Relaxed crystal structures

YbZnPb (P63mc), relaxed in r2SCAN:
{"group": "P6_3mc", "cell": {"a": 4.711, "c": 7.506}, "sites": [["Yb", "2a", 0, 0, 0], ["Zn", "2b", "1/3", "2/3", 0.1854], ["Pb", "2b", "1/3", "2/3", 0.777]]}

CaZnPb (P63mc), relaxed in r2SCAN:
{"group": "P6_3mc", "cell": {"a": 4.726, "c": 7.688}, "sites": [["Ca", "2a", 0, 0, 0], ["Zn", "2b", "1/3", "2/3", 0.1859], ["Pb", "2b", "1/3", "2/3", 0.7826]]}

CaPdPb (Pnma), relaxed in r2SCAN:
{"group": "Pnma", "cell": {"a": 7.377, "b": 4.737, "c": 8.176}, "sites": [["Ca", "4c", 0.0183, 0.25, 0.6944], ["Pd", "4c", 0.2857, 0.25, 0.4015], ["Pb", "4c", 0.1767, 0.25, 0.0772]]}

CaPtPb (Pnma), relaxed in r2SCAN:
{"group": "Pnma", "cell": {"a": 7.314, "b": 4.693, "c": 8.245}, "sites": [["Ca", "4c", 0.0183, 0.25, 0.6907], ["Pt", "4c", 0.277, 0.25, 0.3983], ["Pb", "4c", 0.1715, 0.25, 0.0759]]}

CaPtPb (P-62m), relaxed in r2SCAN:
{"group": "P-62m", "cell": {"a": 7.759, "c": 4.01}, "sites": [["Ca", "3g", 0.5974, 0, 0.5], ["Pb", "3f", 0.2659, 0, 0], ["Pt", "2c", "1/3", "2/3", 0], ["Pt", "1b", 0, 0, 0.5]]}

BaCaPb (Pnma), relaxed in r2SCAN:
{"group": "Pnma", "cell": {"a": 8.955, "b": 5.354, "c": 9.745}, "sites": [["Ba", "4c", 0.0208, 0.25, 0.6816], ["Pb", "4c", 0.2758, 0.25, 0.3927], ["Ca", "4c", 0.144, 0.25, 0.0724]]}

CaEuPb (Pnma), relaxed in r2SCAN:
{"group": "Pnma", "cell": {"a": 8.226, "b": 5.184, "c": 9.629}, "sites": [["Eu", "4c", 0.0212, 0.25, 0.6857], ["Pb", "4c", 0.2569, 0.25, 0.3937], ["Ca", "4c", 0.1541, 0.25, 0.0724]]}

CaPtPb (P4/nmm), relaxed in r2SCAN:
{"group": "P4/nmm", "origin": 2, "cell": {"a": 4.653, "c": 7.076}, "sites": [["Pb", "2a", 0.75, 0.25, 0], ["Pt", "2c", 0.25, 0.25, 0.2314], ["Ca", "2c", 0.25, 0.25, 0.6377]]}

CaLaPb (Pnma), relaxed in r2SCAN:
{"group": "Pnma", "cell": {"a": 7.929, "b": 4.98, "c": 10.256}, "sites": [["La", "4c", 0.0505, 0.25, 0.6818], ["Pb", "4c", 0.232, 0.25, 0.3751], ["Ca", "4c", 0.1431, 0.25, 0.0613]]}

CaLaTl (Pnma), no spin, relaxed in r2SCAN:
{"group": "Pnma", "cell": {"a": 7.83, "b": 5.193, "c": 9.814}, "sites": [["La", "4c", 0.0247, 0.25, 0.6876], ["Tl", "4c", 0.2375, 0.25, 0.391], ["Ca", "4c", 0.158, 0.25, 0.0689]]}

BaCaPb (P-62m), relaxed in r2SCAN:
{"group": "P-62m", "cell": {"a": 8.729, "c": 5.335}, "sites": [["Ba", "3g", 0.5777, 0, 0.5], ["Ca", "3f", 0.2547, 0, 0], ["Pb", "2c", "1/3", "2/3", 0], ["Pb", "1b", 0, 0, 0.5]]}
